Relaxed structures from a DFT study of the aqueous half-reaction [Mn(NH3)2(H2O)4]³⁺ + e⁻ ⇌ [Mn(NH3)2(H2O)4]²⁺

They can include metastable forms and fragments. Learned potentials proposed many of the starting structures.

A dissolved species (14 H, 1 Mn, 2 N and 4 O atoms, charge +3, quintet), relaxed in B3LYP-D4 in a continuum of water:
21
pbc="F F F"
Mn 0.019 0.007 -0.054
N -0.416 -0.232 1.893
H -0.107 0.583 2.435
H 0.047 -1.063 2.279
H -1.427 -0.34 2.034
N 0.442 0.188 -2.01
H 0.856 1.104 -2.22
H -0.409 0.089 -2.575
H 1.108 -0.535 -2.305
O -0.668 -1.927 -0.465
O 1.968 -0.685 0.253
O 0.724 1.942 0.356
O -1.883 0.793 -0.429
H -2.649 0.232 -0.216
H -0.215 -2.659 -0.009
H 0.133 2.687 0.148
H 2.477 -0.304 0.991
H -2.08 1.673 -0.063
H 1.603 2.187 0.015
H 2.097 -1.649 0.301
H -1.622 -2.09 -0.36

A dissolved species (14 H, 1 Mn, 2 N and 4 O atoms, charge +3, quintet), relaxed in B3LYP-D4 in a continuum of water:
21
pbc="F F F"
Mn 0.023 0.009 -0.089
N -0.363 -0.097 1.88
H 0.043 -0.947 2.288
H -1.374 -0.116 2.057
H 0.03 0.71 2.378
N 0.431 0.09 -2.056
H 1.288 0.627 -2.228
H -0.334 0.54 -2.572
H 0.563 -0.852 -2.441
O -0.688 -1.936 -0.358
O 1.961 -0.722 0.202
O 0.707 1.976 0.076
O -1.898 0.755 -0.494
H -2.59 0.109 -0.721
H -0.068 -2.664 -0.175
H 1.318 2.198 0.801
H 2.085 -1.486 0.792
H -2.303 1.385 0.126
H 0.045 2.688 0.046
H 2.657 -0.082 0.431
H -1.534 -2.184 0.054

A dissolved species (14 H, 1 Mn, 2 N and 4 O atoms, charge +3, quintet), relaxed in B3LYP-D4 in a continuum of water:
21
pbc="F F F"
Mn -0.026 0.046 0.093
N -1.88 -0.277 -0.624
H -2.585 0.132 0.001
H -2.007 0.141 -1.553
H -2.08 -1.281 -0.697
N 0.677 -1.007 -1.472
H 0.387 -1.992 -1.422
H 0.35 -0.63 -2.37
H 1.704 -0.983 -1.48
O 0.165 1.948 -0.97
O -0.159 -1.755 1.347
O -0.814 1.049 1.646
O 1.808 0.322 0.845
H 2.303 -0.468 1.131
H -0.167 1.399 2.286
H -0.257 -1.606 2.302
H 0.314 2.741 -0.428
H -1.455 1.764 1.479
H 0.514 -2.451 1.254
H 0.781 2.019 -1.719
H 2.427 0.89 0.352

A dissolved species (14 H, 1 Mn, 2 N and 4 O atoms, charge +3, quintet), relaxed in B3LYP-D4 in a continuum of water:
21
pbc="F F F"
Mn 0.037 0.033 0.028
N -1.368 -0.587 -1.276
H -1.179 -0.249 -2.227
H -1.438 -1.611 -1.314
H -2.283 -0.221 -0.988
N 1.393 -0.966 -1.076
H 1.48 -0.556 -2.014
H 2.319 -0.927 -0.635
H 1.143 -1.956 -1.185
O 1.505 0.661 1.233
O 0.305 1.879 -1.129
O -1.369 1.01 1.076
O -0.27 -1.69 1.342
H 1.249 1.321 1.904
H 2.047 -0.008 1.691
H -0.487 2.388 -1.374
H 0.936 2.526 -0.772
H -1.297 1.981 1.122
H -1.555 0.689 1.977
H -0.038 -1.57 2.278
H -1.129 -2.146 1.338

A dissolved species (14 H, 1 Mn, 2 N and 4 O atoms, charge +3, quintet), relaxed in B3LYP-D4 in a continuum of water:
21
pbc="F F F"
Mn 0.043 0.029 -0.026
N -0.07 -1.549 -1.273
H 0.424 -2.364 -0.889
H -1.044 -1.822 -1.45
H 0.361 -1.324 -2.178
N -0.849 -1.112 1.373
H -1 -0.555 2.222
H -1.762 -1.463 1.062
H -0.271 -1.923 1.628
O 2.027 -0.583 0.675
O 0.153 1.548 1.282
O -1.884 0.824 -0.695
O 0.946 1.089 -1.468
H 2.794 -0.161 0.253
H 0.492 1.193 -2.325
H 1.041 1.863 1.529
H -2.616 0.909 -0.06
H 1.258 1.976 -1.208
H 2.209 -0.573 1.63
H -0.395 2.333 1.101
H -1.857 1.663 -1.184

A dissolved species (14 H, 1 Mn, 2 N and 4 O atoms, charge +3, quintet), relaxed in B3LYP-D4 in a continuum of water:
21
pbc="F F F"
Mn 0.008 0.015 0.049
N 1.185 -1.619 0.031
H 0.795 -2.367 -0.555
H 2.123 -1.395 -0.322
H 1.292 -1.993 0.982
N 0.125 0.028 -1.963
H -0.445 0.797 -2.332
H -0.219 -0.846 -2.378
H 1.09 0.169 -2.285
O -1.14 1.657 -0.007
O -1.812 -1.202 0.038
O 1.735 1.361 0.208
O -0.013 -0.041 2.053
H -0.796 2.456 0.433
H -2.074 1.56 0.256
H -2.382 -1.141 0.822
H -2.408 -1.157 -0.729
H 1.951 1.689 1.097
H 1.778 2.135 -0.378
H -0.371 -0.834 2.493
H -0.423 0.729 2.489

A dissolved species with 12 outer waters (38 H, 1 Mn, 2 N and 16 O atoms, charge +3, quintet), relaxed in B3LYP-D4 in a continuum of water:
57
pbc="F F F"
Mn 0.253 -0.495 -0.494
N -0.97 -1.056 -2.019
H -1.253 -0.223 -2.547
H -0.534 -1.701 -2.684
H -1.831 -1.512 -1.676
N 1.805 -0.963 -1.697
H 1.718 -0.448 -2.587
H 2.702 -0.695 -1.267
H 1.812 -1.974 -1.902
O 1.526 -0.055 0.98
O 0.343 1.589 -1.183
O -1.353 -0.087 0.544
O 0.153 -2.632 0.29
H 1.324 0.745 1.564
H 1.76 -0.825 1.569
H -0.465 2.148 -1.054
H 1.077 2.133 -0.794
H -1.448 0.744 1.101
H -1.831 -0.87 0.953
H 0.803 -2.743 1.019
H -0.741 -2.756 0.699
O 2.041 -2.323 2.29
H 2.946 -2.669 2.234
H 1.783 -2.418 3.221
O -1.573 2.21 1.784
H -2.319 2.381 2.379
H -1.71 2.767 0.973
O 1.027 -3.848 -2.06
H 1.588 -4.625 -1.916
H 0.659 -3.629 -1.177
O 2.067 3.258 0.062
H 1.867 2.951 0.977
H 3.032 3.248 -0.025
O -3.768 -3.25 3.391
H -4 -2.54 4.011
H -3.275 -3.891 3.928
O 0.308 5.328 -0.474
H 0.531 5.776 -1.304
H 1.042 4.689 -0.319
O -2.38 -2.386 1.2
H -2.94 -2.542 0.404
H -2.882 -2.692 1.995
O -3.494 -2.495 -1.285
H -4.323 -2.017 -1.447
H -3.605 -3.346 -1.738
O 1.058 2.12 2.341
H 0.077 2.249 2.297
H 1.315 2.182 3.273
O 4.128 0.329 -0.176
H 4.235 1.203 -0.58
H 3.318 0.405 0.364
O -1.593 3.413 -0.607
H -2.38 3.635 -1.127
H -0.999 4.21 -0.626
O 0.995 0.99 -3.847
H 0.736 1.401 -2.994
H 1.638 1.602 -4.236
